Relaxed structures from a DFT study of PdF4 (Fdd2)

They can include metastable forms and reference structures, such as a clean host or a free molecule. Learned potentials proposed many of the starting structures, and made any amorphous part.

A crystal (PdF4), relaxed in rev-vdW-DF2:
{"group": "Fdd2", "cell": {"a": 9.216, "b": 9.489, "c": 5.803}, "sites": [["F", "16b", 0.1138, 0.4091, 0.2464], ["F", "16b", 0.114, 0.4098, 0.7275], ["Pd", "8a", 0, 0, 0.0076]]}
